Relaxed point defects in CoGe (C2/m)

Each is one defect in a periodic cell, named by the atoms that it adds and removes. Nearby atoms may have rearranged, and its site needn't be the most stable one. Unless it was free, the lattice is the bulk crystal's, which may come from another functional.

One interstitial Ne atom (Co32Ge32Ne, net moment 4.2 μB), relaxed in r2SCAN with the lattice free:
65
Lattice="0 14.906 0 -11.7097 0 -0.0205 -12.5111 7.453 4.8292" pbc="T T T"
Co -5.768 1.857 -0.001
Co -5.768 5.537 0.011
Co -5.768 13.084 0.011
Ge -8.081 1.857 0.734
Ge -13.929 3.75 0.84
Ge -13.929 14.871 0.84
Ge -8.018 5.532 0.906
Ge -13.968 7.46 0.859
Ge -13.968 11.161 0.859
Ge -8.018 13.088 0.906
Ge -8.027 9.31 1
Ge -11.034 16.763 1.239
Ge -11.157 5.591 1.287
Ge -5.201 7.458 1.332
Ge -5.201 11.162 1.332
Ge -11.157 13.03 1.287
Ge -5.173 3.713 1.385
Co -9.613 3.806 1.425
Co -9.634 7.446 1.438
Co -9.634 11.175 1.438
Co -9.613 14.814 1.425
Ge -5.173 14.907 1.385
Co -15.454 5.609 1.526
Co -15.464 9.31 1.527
Ge -11.118 9.31 1.492
Co -15.454 13.011 1.526
Co -15.447 16.763 1.552
Co -17.834 5.613 2.406
Co -12.055 7.433 2.415
Co -17.846 9.31 2.422
Co -12.055 11.188 2.415
Co -17.834 13.007 2.406
Co -11.99 14.951 2.428
Co -17.939 16.763 2.398
Co -11.99 18.576 2.428
Co -8.568 5.578 3.239
Co -8.58 9.31 3.242
Co -8.568 13.042 3.239
Co -14.511 14.874 3.18
Ne -8.987 16.763 3.185
Co -14.511 18.653 3.18
Co -14.475 7.449 3.25
Co -14.475 11.172 3.25
Ge -13.207 16.763 3.35
Ge -13.06 5.571 3.432
Ge -13.06 13.049 3.432
Ge -18.842 7.45 3.468
Ge -13.064 9.31 3.465
Ge -18.842 11.17 3.468
Ge -18.775 14.845 3.503
Ge -18.775 18.681 3.503
Ge -10.119 7.451 3.873
Ge -15.982 9.31 3.939
Ge -10.119 11.17 3.873
Ge -15.99 13.016 3.935
Ge -10.256 14.448 3.92
Ge -15.999 16.763 3.948
Ge -10.256 19.079 3.92
Ge -15.99 20.511 3.935
Co -22.649 16.763 4.206
Co -12.468 7.449 4.812
Co -12.468 11.171 4.812
Co -12.536 14.895 4.82
Co -18.34 16.763 4.798
Co -12.536 18.631 4.82
